Relaxed point defects in Bi2Ge3O9 (P63/m)

Each is one defect in a periodic cell, named by the atoms that it adds and removes. Nearby atoms may have rearranged, and its site needn't be the most stable one. Unless it was free, the lattice is the bulk crystal's, which may come from another functional.

N in place of one O atom (Bi12Ge18NO53, charge +1), loosely relaxed in r2SCAN:
84
Lattice="0 0 9.9035 10.5022 6.0635 0 0 12.1269 0" pbc="T T T"
Bi 3.462 9.983 0.183
Bi 7.008 4.109 0.292
Bi 10.443 10.328 0.438
O 2.647 12.606 0.895
O 5.284 14.216 0.949
O 2.5 3.387 0.992
O 8.757 8.203 1.041
O 6.016 9.526 0.996
O 9.496 15.607 1.03
O 6.345 6.575 1.098
O 1.639 8.301 1.075
O 9.719 12.562 1.071
O 4.66 4.842 2.325
Ge 2.991 4.286 2.416
O 1.827 5.659 2.4
Ge 5.237 6.532 2.444
O 3.927 7.707 2.395
Ge 1.807 12.613 2.429
O 8.812 5.636 2.524
Ge 2.163 7.405 2.488
Ge 9.148 7.36 2.521
Ge 6.474 10.331 2.484
O 1.173 10.942 2.499
O 5.361 11.729 2.498
Ge 5.732 13.454 2.464
O 7.498 13.76 2.543
Ge 10.012 16.424 2.484
O 0.433 1.636 2.634
O 8.171 10.877 2.589
Ge 8.799 12.566 2.583
O 2.873 12.615 3.813
O 2.523 3.481 3.914
O 5.948 9.455 3.91
O 5.231 14.371 3.87
O 6.058 6.466 4.001
O 1.747 8.198 3.995
O 8.678 8.192 4.016
O 9.793 12.605 4.021
O 9.561 15.622 3.978
Bi 0.074 3.556 4.355
Bi 3.44 10.176 4.646
Bi 7.069 16.153 4.66
Bi 3.558 14.112 5.214
Bi 6.73 7.988 5.297
Bi 10.489 14.216 5.283
O 1.008 2.13 5.616
O 4.435 11.732 5.808
O 8.05 14.665 5.898
O 7.727 5.678 5.954
O 4.355 8.703 6.025
O 1.755 10.311 5.977
O 5.451 3.735 6.058
O 0.407 4.956 6.334
N 9.846 10.033 6.506
O 6.796 10.496 7.046
O 2.219 6.849 7.125
O 5.106 6.418 7.172
Ge 0.342 2.128 7.28
O 3.107 4.223 7.288
Ge 3.796 7.652 7.339
Ge 5.365 11.584 7.29
Ge 4.839 4.682 7.391
Ge 8.68 5.783 7.428
Ge 7.567 13.931 7.422
O 9.988 16.736 7.392
O 9.187 7.519 7.476
Ge 8.491 10.865 7.53
Ge 1.235 11.061 7.491
O 8.792 12.611 7.483
O 5.934 13.269 7.523
Ge 1.649 5.154 7.691
O 1.409 12.809 7.808
O 0.993 3.295 8.493
O 4.338 11.406 8.69
O 1.689 10.005 8.837
O 7.993 14.857 8.84
O 7.72 5.714 8.901
O 4.206 8.335 8.912
O 5.218 4.032 8.975
O 0.928 5.779 9.178
O 8.614 10.239 9.17
Bi 7.039 8.094 9.642
Bi 3.552 14.143 9.579
Bi 10.479 14.192 9.62

N in place of one O atom (Bi12Ge18NO53, atomic moments summing to 0.7 μB), loosely relaxed in r2SCAN:
84
Lattice="0 0 9.9035 10.5022 6.0635 0 0 12.1269 0" pbc="T T T"
Bi 0.013 4.037 0.292
Bi 3.501 10.105 0.3
Bi 7.004 16.167 0.298
O 2.534 3.457 0.998
O 6.245 6.529 1.005
O 1.718 8.205 1.004
O 8.739 8.187 0.984
O 6.025 9.517 0.992
O 2.74 12.594 1.002
O 9.725 12.601 0.979
O 5.233 14.267 1.002
O 9.535 15.593 0.997
O 0.468 1.642 2.479
Ge 3.002 4.28 2.471
O 4.681 4.837 2.466
O 1.843 5.65 2.471
O 8.848 5.653 2.472
Ge 5.289 6.524 2.473
Ge 2.199 7.384 2.474
Ge 9.204 7.387 2.471
O 3.966 7.699 2.462
Ge 6.503 10.323 2.474
N 8.288 10.805 2.478
O 1.183 10.904 2.47
O 5.355 11.712 2.47
Ge 1.791 12.592 2.474
Ge 8.804 12.6 2.473
Ge 5.712 13.446 2.474
O 7.476 13.782 2.477
Ge 10.006 16.411 2.472
O 2.535 3.456 3.944
O 2.739 12.59 3.947
O 5.233 14.263 3.948
O 9.54 15.595 3.949
O 6.225 6.524 3.953
O 1.733 8.202 3.95
O 8.725 8.188 3.953
O 6.017 9.516 3.954
O 9.744 12.606 3.954
Bi 0.015 4.038 4.65
Bi 3.501 10.106 4.646
Bi 7.005 16.167 4.646
Bi 3.504 14.144 5.248
Bi 0.004 8.096 5.254
Bi 6.996 8.074 5.253
O 0.766 5.599 5.949
O 8.771 9.995 5.942
O 0.973 2.599 5.954
O 5.276 3.92 5.952
O 7.764 5.596 5.95
O 4.467 8.669 5.956
O 1.77 9.986 5.951
O 4.262 11.661 5.952
O 7.972 14.732 5.953
Ge 0.499 1.777 7.425
O 3.033 4.425 7.423
Ge 4.799 4.74 7.424
Ge 1.71 5.6 7.423
Ge 8.71 5.6 7.424
O 5.154 6.474 7.425
O 2.317 7.289 7.424
O 9.32 7.287 7.424
Ge 3.995 7.845 7.426
O 6.533 10.488 7.423
Ge 1.297 10.804 7.426
Ge 8.3 10.803 7.423
Ge 5.21 11.663 7.424
O 1.657 12.535 7.426
O 8.655 12.537 7.424
O 5.82 13.35 7.424
Ge 7.499 13.908 7.424
O 10.033 16.552 7.43
O 0.974 2.6 8.894
O 5.273 3.92 8.898
O 0.762 5.598 8.893
O 7.758 5.596 8.894
O 4.466 8.663 8.901
O 1.774 9.983 8.897
O 8.772 9.989 8.901
O 4.264 11.658 8.898
O 7.97 14.731 8.896
Bi 7.001 8.075 9.595
Bi 3.505 14.145 9.602
Bi 10.5 14.158 9.594

N in place of one O atom (Bi32Ge48NO143, charge -1), relaxed in r2SCAN:
224
Lattice="-7.0015 -12.1269 0 -14.0029 0 0 0 0 -19.8071" pbc="T T T"
Bi -13.968 -8.092 -19.482
Bi -10.492 -2.03 -19.499
Bi -3.497 -2.016 -19.51
Bi -7.102 -8.033 -19.447
O -18.273 -11.656 -18.805
O -11.274 -11.682 -18.805
O -8.76 -10.059 -18.84
O -15.792 -9.981 -18.806
O -18.48 -8.653 -18.798
O -11.505 -8.72 -18.765
O -14.747 -5.606 -18.801
O -7.714 -5.568 -18.795
O -12.244 -3.94 -18.795
O -5.256 -3.895 -18.806
O -14.95 -2.615 -18.805
O -7.98 -2.581 -18.825
Ge -19.218 -11.66 -17.331
Ge -12.229 -11.672 -17.335
Ge -15.325 -10.807 -17.334
Ge -8.3 -10.817 -17.331
O -13.557 -10.506 -17.337
O -6.537 -10.488 -17.32
Ge -10.869 -7.865 -17.33
Ge -17.999 -7.83 -17.334
N -9.13 -7.462 -17.323
O -16.315 -7.285 -17.335
O -12.098 -6.51 -17.341
O -5.144 -6.452 -17.335
Ge -8.717 -5.718 -17.333
Ge -15.703 -5.6 -17.334
Ge -11.736 -4.783 -17.334
Ge -4.789 -4.721 -17.333
O -9.981 -4.439 -17.33
O -3.017 -4.419 -17.337
Ge -14.488 -1.788 -17.333
Ge -7.522 -1.781 -17.337
O -12.811 -1.227 -17.332
O -5.841 -1.23 -17.341
O -8.686 -0.413 -17.338
O -1.651 -0.428 -17.332
O -18.267 -11.658 -15.86
O -11.285 -11.683 -15.858
O -15.789 -9.984 -15.86
O -18.477 -8.652 -15.868
O -11.513 -8.713 -15.895
O -14.749 -5.606 -15.866
O -7.698 -5.561 -15.884
O -12.245 -3.943 -15.872
O -5.247 -3.893 -15.857
O -14.95 -2.616 -15.861
O -8.771 -10.057 -15.827
O -7.976 -2.579 -15.847
Bi -13.97 -8.092 -15.184
Bi -7.105 -8.032 -15.22
Bi -10.491 -2.03 -15.167
Bi -3.497 -2.015 -15.156
Bi -17.536 -10.077 -14.566
Bi -10.539 -10.094 -14.572
Bi -13.968 -4.052 -14.571
Bi -6.994 -4.045 -14.566
O -6.074 -9.491 -13.88
O -15.718 -8.198 -13.866
O -8.784 -8.179 -13.871
O -13.224 -6.535 -13.862
O -6.281 -6.509 -13.854
O -9.54 -3.466 -13.851
O -2.529 -3.46 -13.856
O -12.231 -2.145 -13.859
O -9.743 -0.472 -13.852
O -13.046 -9.529 -13.848
O -5.222 -2.12 -13.849
O -2.746 -0.467 -13.841
O -19.358 -11.706 -12.413
O -15.197 -10.899 -12.358
O -8.186 -10.895 -12.351
Ge -13.519 -10.34 -12.373
Ge -6.509 -10.326 -12.414
O -17.98 -7.695 -12.409
Ge -16.212 -7.385 -12.4
Ge -9.219 -7.383 -12.375
Ge -12.304 -6.523 -12.375
Ge -5.308 -6.525 -12.405
O -15.849 -5.653 -12.369
O -11.693 -4.835 -12.36
O -4.68 -4.841 -12.383
Ge -10.013 -4.276 -12.375
Ge -3.002 -4.281 -12.387
O -14.475 -1.63 -12.371
O -7.474 -1.631 -12.358
Ge -12.71 -1.312 -12.395
Ge -5.708 -1.317 -12.375
Ge -8.801 -0.461 -12.38
Ge -1.793 -0.452 -12.377
O -12.361 -11.71 -12.345
O -10.984 -7.699 -12.328
O -8.863 -5.651 -12.347
O -13.048 -9.511 -10.904
O -6.024 -9.525 -10.925
O -15.746 -8.202 -10.917
O -8.72 -8.215 -10.918
O -13.265 -6.519 -10.91
O -6.233 -6.529 -10.912
O -2.534 -3.459 -10.91
O -9.542 -3.449 -10.905
O -12.232 -2.129 -10.917
O -5.23 -2.145 -10.906
O -9.753 -0.459 -10.908
O -2.743 -0.463 -10.902
Bi -17.509 -10.105 -10.217
Bi -10.51 -10.104 -10.21
Bi -14.01 -4.038 -10.213
Bi -7.008 -4.044 -10.211
Bi -14.023 -8.079 -9.606
Bi -6.989 -8.092 -9.618
Bi -10.512 -2.013 -9.604
Bi -3.503 -2.021 -9.605
O -18.269 -11.658 -8.902
O -11.269 -11.66 -8.901
O -15.784 -9.984 -8.902
O -8.783 -9.986 -8.904
O -18.471 -8.668 -8.903
O -11.478 -8.665 -8.902
O -14.771 -5.591 -8.902
O -7.765 -5.598 -8.901
O -12.282 -3.92 -8.901
O -5.281 -3.925 -8.903
O -14.974 -2.602 -8.902
O -7.973 -2.604 -8.902
Ge -19.217 -11.66 -7.43
Ge -12.216 -11.664 -7.428
Ge -15.306 -10.803 -7.429
Ge -8.305 -10.8 -7.431
O -13.54 -10.491 -7.428
O -6.538 -10.488 -7.438
Ge -18.004 -7.847 -7.429
Ge -11.006 -7.846 -7.429
O -16.326 -7.284 -7.429
O -9.328 -7.288 -7.431
O -12.16 -6.471 -7.423
O -5.156 -6.475 -7.429
Ge -15.717 -5.596 -7.429
Ge -8.712 -5.604 -7.429
Ge -11.803 -4.738 -7.428
Ge -4.806 -4.741 -7.43
O -10.036 -4.428 -7.43
O -3.039 -4.424 -7.429
Ge -14.504 -1.78 -7.429
Ge -7.504 -1.784 -7.428
O -12.825 -1.221 -7.43
O -5.826 -1.224 -7.427
O -8.659 -0.41 -7.427
O -1.656 -0.408 -7.429
O -18.273 -11.656 -5.956
O -11.268 -11.661 -5.957
O -15.785 -9.984 -5.957
O -8.779 -9.986 -5.956
O -18.472 -8.668 -5.956
O -11.476 -8.668 -5.956
O -14.772 -5.591 -5.956
O -7.766 -5.6 -5.956
O -12.281 -3.918 -5.957
O -5.282 -3.925 -5.957
O -14.974 -2.602 -5.957
O -7.973 -2.605 -5.955
Bi -14.021 -8.081 -5.253
Bi -10.511 -2.012 -5.255
Bi -3.504 -2.022 -5.254
Bi -6.989 -8.091 -5.242
Bi -17.51 -10.104 -4.642
Bi -10.506 -10.105 -4.649
Bi -14.01 -4.037 -4.646
Bi -7.007 -4.045 -4.648
O -13.046 -9.512 -3.953
O -13.265 -6.52 -3.951
O -9.542 -3.449 -3.954
O -5.231 -2.146 -3.952
O -2.742 -0.463 -3.958
O -6.024 -9.525 -3.935
O -15.744 -8.204 -3.941
O -8.719 -8.214 -3.941
O -6.232 -6.529 -3.946
O -2.533 -3.458 -3.949
O -12.231 -2.128 -3.943
O -9.752 -0.458 -3.95
O -12.359 -11.711 -2.512
O -15.195 -10.899 -2.498
O -8.186 -10.896 -2.507
Ge -13.516 -10.341 -2.483
O -10.984 -7.699 -2.532
Ge -16.209 -7.387 -2.459
Ge -9.219 -7.382 -2.484
Ge -12.304 -6.524 -2.486
Ge -5.305 -6.527 -2.454
O -15.848 -5.654 -2.491
O -8.863 -5.65 -2.511
O -11.694 -4.835 -2.5
O -4.679 -4.843 -2.474
Ge -10.015 -4.276 -2.484
Ge -3.001 -4.282 -2.472
O -14.474 -1.63 -2.491
O -7.474 -1.631 -2.498
Ge -12.71 -1.312 -2.465
Ge -5.708 -1.318 -2.483
Ge -8.801 -0.46 -2.477
Ge -1.794 -0.454 -2.483
O -19.358 -11.706 -2.447
Ge -6.51 -10.326 -2.446
O -17.978 -7.697 -2.449
O -13.042 -9.53 -1.008
O -6.074 -9.492 -0.979
O -15.717 -8.198 -0.992
O -8.783 -8.179 -0.989
O -13.226 -6.536 -1
O -6.279 -6.512 -1.005
O -9.542 -3.464 -1.01
O -2.528 -3.462 -1.003
O -12.231 -2.144 -1.001
O -5.222 -2.122 -1.009
O -9.744 -0.471 -1.006
O -2.745 -0.469 -1.018
Bi -17.538 -10.079 -0.293
Bi -10.53 -10.094 -0.288
Bi -13.967 -4.051 -0.289
Bi -6.998 -4.05 -0.297

Mn in place of one Ge atom (Bi12Ge17MnO54, charge +3), loosely relaxed in r2SCAN:
84
Lattice="0 0 9.9035 10.5022 6.0635 0 0 12.1269 0" pbc="T T T"
Bi 3.543 10.019 0.25
Bi 10.468 10.128 0.27
Bi 7.053 16.172 0.304
O 2.56 3.465 1.009
O 6.306 6.545 1.03
O 1.727 8.24 1.019
O 8.786 8.183 0.98
O 6.01 9.521 1.002
O 9.744 12.572 1
O 5.232 14.285 1.012
O 9.538 15.583 0.97
O 2.661 12.667 1.159
O 0.474 1.42 2.473
Ge 3.033 4.316 2.475
O 4.711 4.857 2.482
O 8.82 5.615 2.462
O 1.858 5.662 2.476
Ge 5.315 6.546 2.477
Ge 2.219 7.391 2.476
Ge 9.079 7.353 2.472
O 3.985 7.715 2.472
Ge 6.462 10.364 2.476
O 1.162 10.94 2.46
O 8.148 10.896 2.483
O 5.3 11.737 2.473
Mn 1.761 12.509 2.478
Ge 8.792 12.567 2.474
Ge 5.727 13.455 2.475
O 7.487 13.772 2.476
Ge 9.931 16.345 2.474
O 2.637 12.654 3.814
O 2.557 3.458 3.937
O 6.306 6.545 3.925
O 1.732 8.241 3.935
O 6.006 9.52 3.949
O 9.755 12.581 3.941
O 5.229 14.279 3.94
O 8.784 8.179 3.965
O 9.545 15.604 3.99
Bi 7.052 16.171 4.647
Bi 3.546 10.019 4.705
Bi 10.471 10.128 4.676
Bi 3.627 2.256 5.341
Bi 0.03 8.04 5.275
Bi 7.008 8.093 5.265
O 5.216 3.895 5.938
O 0.763 5.623 5.947
O 4.214 11.672 5.943
O 0.992 2.641 5.971
O 7.73 5.594 5.977
O 4.513 8.608 5.957
O 1.786 9.943 5.97
O 8.734 9.986 5.952
O 7.96 14.724 5.954
Ge 0.51 1.779 7.426
O 3.022 4.385 7.428
Ge 4.786 4.741 7.426
Ge 1.699 5.579 7.425
Ge 8.725 5.602 7.427
O 5.183 6.446 7.431
O 2.337 7.255 7.426
O 9.326 7.291 7.419
Ge 4.008 7.799 7.429
O 6.476 10.515 7.424
Ge 1.297 10.795 7.429
Ge 8.241 10.808 7.425
Ge 5.159 11.701 7.428
O 1.652 12.526 7.433
O 8.628 12.532 7.435
O 5.769 13.396 7.429
Ge 7.479 13.903 7.427
O 10.033 16.541 7.427
O 0.992 2.642 8.881
O 5.219 3.894 8.912
O 0.759 5.623 8.899
O 7.739 5.6 8.884
O 4.51 8.607 8.904
O 1.784 9.94 8.886
O 8.736 9.976 8.892
O 4.22 11.669 8.917
O 7.962 14.736 8.892
Bi 3.628 2.259 9.514
Bi 0.029 8.035 9.578
Bi 7.006 8.092 9.59

Mn in place of one Ge atom (Bi12Ge17MnO54, charge +1, atomic moments summing to 1.9 μB), loosely relaxed in r2SCAN:
84
Lattice="0 0 9.9035 10.5022 6.0635 0 0 12.1269 0" pbc="T T T"
Bi 3.526 10.047 0.286
Bi 10.485 10.118 0.284
Bi 7.021 16.167 0.298
O 2.548 3.497 0.991
O 6.262 6.532 1.011
O 1.727 8.224 1.009
O 8.757 8.196 0.999
O 6.036 9.514 1.002
O 9.741 12.593 1.003
O 5.231 14.272 1.008
O 9.539 15.599 0.993
O 2.728 12.656 1.095
O 0.475 1.513 2.472
Ge 3.015 4.309 2.474
O 4.696 4.848 2.48
O 8.805 5.631 2.47
O 1.847 5.666 2.48
Ge 5.306 6.536 2.478
Ge 2.209 7.395 2.476
Ge 9.167 7.359 2.474
O 3.977 7.707 2.474
Ge 6.496 10.345 2.475
O 8.175 10.903 2.477
O 1.177 10.954 2.461
O 5.335 11.715 2.474
Mn 1.814 12.574 2.477
Ge 8.793 12.586 2.475
Ge 5.711 13.442 2.474
O 7.472 13.77 2.476
Ge 9.983 16.411 2.473
O 2.542 3.48 3.946
O 6.26 6.532 3.946
O 1.728 8.226 3.943
O 6.036 9.512 3.948
O 2.706 12.64 3.876
O 9.741 12.595 3.947
O 5.224 14.266 3.941
O 8.759 8.191 3.952
O 9.543 15.606 3.959
Bi 3.528 10.05 4.668
Bi 10.485 10.118 4.664
Bi 7.018 16.168 4.654
Bi 3.55 2.138 5.281
Bi 0.007 8.078 5.258
Bi 7.015 8.082 5.259
O 5.229 3.89 5.943
O 0.757 5.607 5.95
O 4.24 11.662 5.947
O 0.975 2.618 5.961
O 7.747 5.587 5.964
O 4.487 8.634 5.96
O 1.782 9.971 5.96
O 8.755 9.987 5.953
O 7.96 14.729 5.956
Ge 0.499 1.78 7.427
O 3.014 4.393 7.43
Ge 4.78 4.721 7.426
Ge 1.696 5.585 7.424
Ge 8.715 5.593 7.426
O 5.159 6.44 7.428
O 2.327 7.265 7.424
O 9.321 7.281 7.424
Ge 4.004 7.81 7.429
O 6.505 10.503 7.428
Ge 1.301 10.801 7.428
Ge 8.271 10.806 7.427
Ge 5.18 11.68 7.428
O 1.653 12.534 7.428
O 8.636 12.536 7.43
O 5.79 13.372 7.432
Ge 7.483 13.907 7.428
O 10.036 16.545 7.427
O 0.974 2.616 8.894
O 5.233 3.888 8.908
O 0.752 5.607 8.896
O 7.748 5.588 8.89
O 4.484 8.625 8.904
O 1.781 9.968 8.894
O 8.756 9.982 8.896
O 4.236 11.657 8.907
O 7.963 14.731 8.897
Bi 3.556 2.146 9.571
Bi 0.006 8.076 9.596
Bi 7.013 8.081 9.596

Mn in place of one Ge atom (Bi12Ge17MnO54, charge -1, atomic moments summing to 3.8 μB), loosely relaxed in r2SCAN:
84
Lattice="0 0 9.9035 10.5022 6.0635 0 0 12.1269 0" pbc="T T T"
Bi 0.025 4.021 0.324
Bi 7.01 4.048 0.3
Bi 3.427 10.162 0.317
O 2.545 12.539 0.794
O 2.541 3.51 0.952
O 6.199 6.503 0.983
O 1.768 8.14 0.979
O 6.002 9.551 0.979
O 9.754 12.599 1.026
O 5.133 14.25 1.022
O 9.588 15.584 1.018
O 8.67 8.246 1.051
O 0.538 1.877 2.413
O 8.151 10.925 2.446
O 7.433 13.768 2.432
Ge 2.998 4.243 2.477
O 4.681 4.812 2.526
O 1.849 5.627 2.516
O 9.065 5.699 2.456
Ge 5.294 6.497 2.484
Ge 2.213 7.36 2.482
Ge 9.339 7.451 2.474
O 3.977 7.673 2.515
Ge 6.481 10.35 2.457
O 1.378 10.747 2.474
O 5.302 11.709 2.485
Mn 1.83 12.62 2.47
Ge 8.771 12.606 2.473
Ge 5.664 13.448 2.48
Ge 10.168 16.4 2.474
O 2.531 3.421 3.948
O 6.299 6.512 3.918
O 6.052 9.498 3.917
O 9.567 15.58 3.92
O 1.721 8.165 3.955
O 8.8 8.187 3.989
O 9.684 12.589 3.966
O 5.194 14.211 3.981
O 2.543 12.53 4.156
Bi 0.013 4.021 4.631
Bi 3.416 10.175 4.628
Bi 6.996 4.043 4.65
Bi 7.029 8.094 5.226
Bi 10.488 14.144 5.243
Bi 3.437 14.078 5.29
O 5.291 3.967 5.947
O 8.767 9.994 5.938
O 4.288 11.677 5.947
O 0.967 2.625 5.982
O 0.766 5.585 5.954
O 7.758 5.597 5.952
O 4.433 8.729 5.959
O 1.73 9.987 5.952
O 7.972 14.736 5.965
Ge 0.475 1.783 7.432
O 3.051 4.448 7.449
Ge 4.815 4.774 7.424
Ge 1.714 5.608 7.427
Ge 8.693 5.606 7.427
O 5.152 6.513 7.421
O 2.312 7.298 7.418
O 9.3 7.294 7.413
Ge 3.987 7.888 7.424
Ge 1.266 10.805 7.426
Ge 8.318 10.796 7.429
Ge 5.224 11.651 7.425
O 1.631 12.535 7.418
O 8.667 12.534 7.437
O 5.84 13.337 7.443
Ge 7.51 13.905 7.437
O 10.007 16.553 7.433
O 6.549 10.481 7.453
O 0.962 2.577 8.913
O 5.332 3.942 8.873
O 0.768 5.58 8.9
O 7.777 5.604 8.916
O 4.434 8.693 8.913
O 1.74 9.966 8.885
O 8.807 9.96 8.884
O 4.246 11.661 8.873
O 7.983 14.724 8.913
Bi 3.417 1.973 9.564
Bi 0.012 8.08 9.613
Bi 6.974 8.095 9.621

Mn in place of one Ge atom (Bi12Ge17MnO54, charge -3, atomic moments summing to 2.4 μB), loosely relaxed in r2SCAN:
84
Lattice="0 0 9.9035 10.5022 6.0635 0 0 12.1269 0" pbc="T T T"
Bi 7.034 4.06 0.33
Bi 0.032 3.999 0.361
Bi 3.403 10.203 0.353
O 2.548 12.528 0.778
O 2.538 3.472 0.954
O 6.215 6.5 0.979
O 1.74 8.137 0.986
O 8.679 8.22 1.016
O 5.997 9.548 0.984
O 9.722 12.573 1.006
O 5.173 14.247 0.994
O 9.564 15.59 1.025
O 0.514 1.88 2.424
Ge 3.001 4.222 2.475
O 4.694 4.789 2.499
O 1.853 5.616 2.506
O 9.015 5.697 2.462
Ge 5.296 6.482 2.473
Ge 2.213 7.357 2.482
Ge 9.316 7.45 2.469
O 3.982 7.666 2.489
Ge 6.455 10.352 2.469
O 1.36 10.782 2.471
O 8.144 10.896 2.484
O 5.283 11.726 2.473
Ge 8.776 12.577 2.48
Mn 1.88 12.673 2.475
Ge 5.672 13.464 2.478
O 7.45 13.764 2.47
Ge 10.159 16.422 2.475
O 6.27 6.51 3.931
O 6.007 9.52 3.94
O 9.564 15.601 3.932
O 2.529 3.41 3.958
O 1.741 8.154 3.97
O 8.75 8.199 3.967
O 9.719 12.582 3.958
O 5.195 14.23 3.979
O 2.539 12.517 4.181
Bi 0.019 4.023 4.6
Bi 3.417 10.189 4.594
Bi 7.003 16.168 4.62
Bi 6.996 8.098 5.248
Bi 3.444 14.074 5.319
Bi 10.498 14.155 5.259
O 5.288 3.973 5.941
O 0.783 5.584 5.949
O 4.436 8.706 5.942
O 8.777 10 5.934
O 4.323 11.672 5.929
O 0.985 2.631 5.971
O 7.727 5.606 5.952
O 1.744 9.953 5.963
O 7.976 14.726 5.951
Ge 0.493 1.78 7.424
Ge 4.824 4.772 7.427
Ge 1.713 5.609 7.433
Ge 8.685 5.632 7.417
O 5.155 6.515 7.446
O 2.312 7.301 7.434
O 9.299 7.32 7.382
Ge 3.989 7.897 7.427
Ge 1.255 10.79 7.424
Ge 8.328 10.785 7.434
Ge 5.233 11.653 7.426
O 1.644 12.52 7.397
O 8.681 12.527 7.442
Ge 7.528 13.909 7.438
O 9.987 16.556 7.389
O 3.055 4.45 7.458
O 6.555 10.468 7.461
O 5.85 13.346 7.455
O 0.972 2.565 8.919
O 5.348 3.951 8.878
O 0.768 5.567 8.904
O 7.797 5.624 8.927
O 4.418 8.715 8.91
O 1.704 9.983 8.915
O 8.808 9.963 8.901
O 4.262 11.669 8.882
O 8 14.728 8.917
Bi 3.439 14.085 9.532
Bi 6.965 8.101 9.595
Bi 10.49 14.137 9.602

Mn in place of one Ge atom (Bi12Ge17MnO54, charge -2, atomic moments summing to 4.7 μB), loosely relaxed in r2SCAN:
84
Lattice="0 0 9.9035 10.5022 6.0635 0 0 12.1269 0" pbc="T T T"
Bi 0.045 3.957 0.349
Bi 7.033 16.186 0.306
Bi 3.387 10.278 0.37
O 2.788 12.501 0.822
O 2.556 3.44 0.963
O 6.14 6.503 0.966
O 1.733 8.12 0.994
O 5.962 9.59 0.966
O 9.745 12.581 1.022
O 5.223 14.275 0.999
O 9.536 15.571 1.025
O 8.519 8.269 1.056
O 0.354 2.024 2.365
O 8.971 5.708 2.436
O 7.459 13.765 2.448
Ge 2.996 4.194 2.48
O 4.673 4.784 2.517
O 1.846 5.584 2.514
Ge 5.261 6.477 2.481
Ge 2.184 7.328 2.485
Ge 9.214 7.476 2.468
O 3.944 7.646 2.52
Ge 6.492 10.343 2.45
O 1.285 10.801 2.481
O 8.167 10.906 2.466
O 5.343 11.724 2.495
Ge 8.78 12.591 2.477
Mn 1.778 12.774 2.481
Ge 5.687 13.461 2.476
Ge 10.112 16.424 2.474
O 2.54 3.359 3.947
O 6.246 6.505 3.93
O 1.688 8.146 3.945
O 6.024 9.5 3.902
O 9.517 15.593 3.932
O 8.704 8.176 4.011
O 9.695 12.583 3.967
O 5.251 14.252 3.975
O 2.763 12.486 4.151
Bi 0.022 3.985 4.626
Bi 3.4 10.283 4.571
Bi 7.004 16.167 4.644
Bi 6.942 8.098 5.247
Bi 10.477 14.155 5.235
Bi 3.515 14.035 5.303
O 5.297 3.986 5.942
O 4.433 8.747 5.946
O 1.749 9.996 5.945
O 8.783 9.997 5.936
O 4.388 11.657 5.931
O 0.983 2.607 5.98
O 0.78 5.571 5.95
O 7.734 5.594 5.967
O 7.966 14.72 5.961
Ge 0.495 1.77 7.431
Ge 4.827 4.793 7.42
Ge 1.718 5.619 7.432
Ge 8.696 5.612 7.423
O 5.148 6.537 7.427
O 2.306 7.314 7.42
O 9.32 7.288 7.382
Ge 3.982 7.924 7.419
Ge 1.267 10.797 7.421
Ge 8.37 10.784 7.44
Ge 5.28 11.605 7.424
O 1.65 12.522 7.398
Ge 7.529 13.899 7.445
O 10.005 16.551 7.396
O 3.066 4.472 7.458
O 6.604 10.441 7.481
O 8.691 12.53 7.456
O 5.874 13.304 7.462
O 4.284 11.641 8.849
O 0.972 2.518 8.936
O 5.376 3.957 8.852
O 0.778 5.553 8.907
O 7.807 5.621 8.927
O 4.413 8.726 8.912
O 8.841 9.928 8.884
O 1.714 10.003 8.912
O 7.997 14.729 8.913
Bi 6.87 8.112 9.591
Bi 3.501 14.048 9.552
Bi 10.5 14.138 9.626

Mn in place of one Ge atom (Bi12Ge17MnO54, atomic moments summing to 2.9 μB), loosely relaxed in r2SCAN:
84
Lattice="0 0 9.9035 10.5022 6.0635 0 0 12.1269 0" pbc="T T T"
Bi 3.478 10.083 0.303
Bi 10.492 10.095 0.299
Bi 7.026 16.171 0.31
O 2.55 3.503 0.977
O 6.248 6.523 1.007
O 1.736 8.184 0.994
O 8.737 8.205 1.002
O 6.023 9.519 1.001
O 9.734 12.583 1.004
O 2.719 12.653 1.024
O 5.228 14.272 1.001
O 9.529 15.575 1.015
O 0.503 1.725 2.45
Ge 3.006 4.29 2.474
O 4.687 4.838 2.482
O 1.842 5.651 2.484
O 8.912 5.655 2.471
Ge 5.299 6.524 2.477
Ge 2.205 7.382 2.479
Ge 9.257 7.391 2.47
O 3.973 7.697 2.474
Ge 6.489 10.344 2.473
O 1.25 10.837 2.49
O 8.167 10.902 2.477
O 5.328 11.715 2.471
Mn 1.832 12.646 2.483
Ge 8.787 12.585 2.476
Ge 5.699 13.445 2.471
O 7.463 13.761 2.475
Ge 10.075 16.4 2.478
O 6.249 6.523 3.948
O 8.75 8.197 3.947
O 6.025 9.514 3.942
O 2.705 12.624 3.947
O 9.733 12.584 3.948
O 5.223 14.263 3.944
O 9.525 15.575 3.94
O 2.543 3.475 3.955
O 1.739 8.181 3.966
Bi 10.493 10.098 4.648
Bi 7.025 16.17 4.64
Bi 3.476 10.086 4.65
Bi 7.017 8.086 5.24
Bi 10.488 14.147 5.248
Bi 3.521 2.071 5.272
O 5.267 3.917 5.947
O 4.239 11.663 5.949
O 0.973 2.603 5.956
O 0.758 5.586 5.953
O 7.758 5.593 5.956
O 4.457 8.668 5.958
O 1.755 9.975 5.957
O 8.76 9.985 5.951
O 7.957 14.726 5.958
Ge 0.496 1.778 7.426
O 3.033 4.416 7.43
Ge 4.799 4.74 7.425
Ge 1.702 5.59 7.426
Ge 8.709 5.6 7.426
O 5.153 6.471 7.424
O 2.314 7.276 7.424
O 9.318 7.287 7.42
Ge 3.99 7.839 7.428
O 6.511 10.495 7.428
Ge 1.287 10.799 7.429
Ge 8.28 10.801 7.426
Ge 5.181 11.664 7.427
O 1.647 12.53 7.427
O 8.636 12.534 7.43
O 5.797 13.354 7.434
Ge 7.481 13.905 7.43
O 10.023 16.546 7.429
O 0.972 2.601 8.897
O 5.275 3.917 8.899
O 0.752 5.586 8.894
O 7.761 5.597 8.898
O 4.451 8.653 8.908
O 1.754 9.974 8.901
O 8.762 9.977 8.895
O 4.232 11.655 8.901
O 7.963 14.728 8.899
Bi 3.52 2.08 9.581
Bi 7.009 8.085 9.61
Bi 10.489 14.147 9.61
